Relaxed surfaces of NbS2Cl2 (C2/m)

Miller indices refer to the conventional cell with roughly a = 6.3 Å, b = 11.1 Å, c = 6.7 Å, beta = 111.1°. A slab's termination, or an adsorbate's site, needn't be the most stable one. Unless it was free, the lattice is the bulk crystal's, which may come from another functional.

A (001) slab (12 Cl, 6 Nb and 12 S atoms), relaxed in r2SCAN+rVV10:
30
Lattice="6.1674 0 0 3.0837 5.4904 0 0 0 30.9752" pbc="T T F"
S 3.641 0 7.16
Cl 5.75 2.267 7.742
Cl 2.666 3.223 7.742
S 2 0 8.318
Nb 3.823 1.42 9.198
Nb 6.907 4.071 9.198
S 5.648 0 10.082
Cl 1.897 2.275 10.65
Cl 4.981 3.215 10.65
S 4.004 0 11.236
S 1.304 0 13.45
Cl 3.414 2.273 14.035
Cl 6.497 3.217 14.035
S 5.829 0 14.606
Nb 1.487 1.421 15.488
Nb 4.57 4.07 15.488
S 3.312 0 16.37
Cl 5.727 2.273 16.94
Cl 2.643 3.217 16.94
S 1.669 0 17.525
S 5.137 0 19.739
Cl 7.243 2.275 20.325
Cl 4.16 3.215 20.325
S 3.493 0 20.893
Nb 5.317 1.42 21.778
Nb 8.401 4.071 21.778
S 0.973 0 22.658
Cl 3.39 2.267 23.233
Cl 6.474 3.223 23.233
S 5.499 0 23.816

A (11-2) slab (16 Cl, 8 Nb and 16 S atoms), relaxed in r2SCAN+rVV10:
40
Lattice="6.2971 0 0 1.4028 10.6277 0 0 0 29.5504" pbc="T T F"
S 6.492 9.905 8.318
Cl 3.245 9.226 8.488
Cl 4.549 6.275 8.623
S 1.193 7.014 9.721
Nb 5.308 8.235 9.709
S 4.33 0.038 10.037
Cl 1.122 1.185 10.305
Nb 1.53 9.387 10.364
S 6.746 7.465 11.546
Cl 3.671 8.41 11.547
Cl 5.062 3.026 11.628
S 2.063 3.949 11.588
Nb 0.903 2.052 12.713
Cl 7.578 10.289 12.746
S 3.039 0.82 12.894
S 1.245 4.414 13.365
Nb 3.379 3.183 13.557
Cl 4.378 5.579 13.568
Cl 5.517 2.221 14.645
S 2.229 1.276 14.676
Cl 2.022 7.387 14.905
S 5.31 8.332 14.874
Cl 3.16 4.029 15.982
Nb 4.159 6.425 15.994
S 6.294 5.194 16.185
S 4.5 8.788 16.657
Nb 6.636 7.555 16.837
Cl 1.363 9.946 16.805
Cl 2.476 6.582 17.923
Cl 3.868 1.198 18.003
S 0.792 2.143 18.005
S 5.476 5.659 17.963
Nb 6.009 0.221 19.186
Cl 6.417 8.423 19.246
S 3.208 9.57 19.514
Nb 2.231 1.373 19.842
S 6.346 2.594 19.83
Cl 2.989 3.333 20.928
Cl 4.294 0.382 21.062
S 2.45 10.33 21.232

A (001) slab (16 Cl, 8 Nb and 16 S atoms), relaxed in r2SCAN+rVV10 with the first 14 atoms held:
40
Lattice="6.1674 0 0 3.0837 5.4904 0 0 0 37.0591" pbc="T T F"
S 5.841 0 14.619
Nb 1.487 1.415 15.488
Nb 4.57 4.075 15.488
S 3.299 0 16.356
Cl 5.732 2.278 16.914
Cl 2.648 3.212 16.914
S 1.662 0 17.501
S 5.138 0 19.558
Cl 7.236 2.278 20.145
Cl 4.152 3.212 20.145
S 3.501 0 20.703
Nb 5.314 1.415 21.571
Nb 8.397 4.075 21.571
S 0.959 0 22.44
S 3.649 0 7.16
Cl 5.756 2.268 7.745
Cl 2.673 3.222 7.745
S 2.008 0 8.319
Nb 3.831 1.42 9.2
Nb 6.915 4.071 9.2
S 5.656 0 10.083
Cl 1.905 2.275 10.652
Cl 4.989 3.216 10.652
S 4.013 0 11.239
S 1.302 0 13.445
Cl 3.416 2.269 14.03
Cl 6.5 3.221 14.03
Cl 3.384 2.269 23.029
Cl 6.468 3.221 23.029
S 5.499 0 23.614
S 2.787 0 25.82
Cl 4.895 2.275 26.407
Cl 1.811 3.216 26.407
S 1.144 0 26.976
Nb 2.969 1.42 27.86
Nb 6.053 4.071 27.86
S 4.792 0 28.74
Cl 7.211 2.268 29.314
Cl 4.128 3.222 29.314
S 3.151 0 29.899
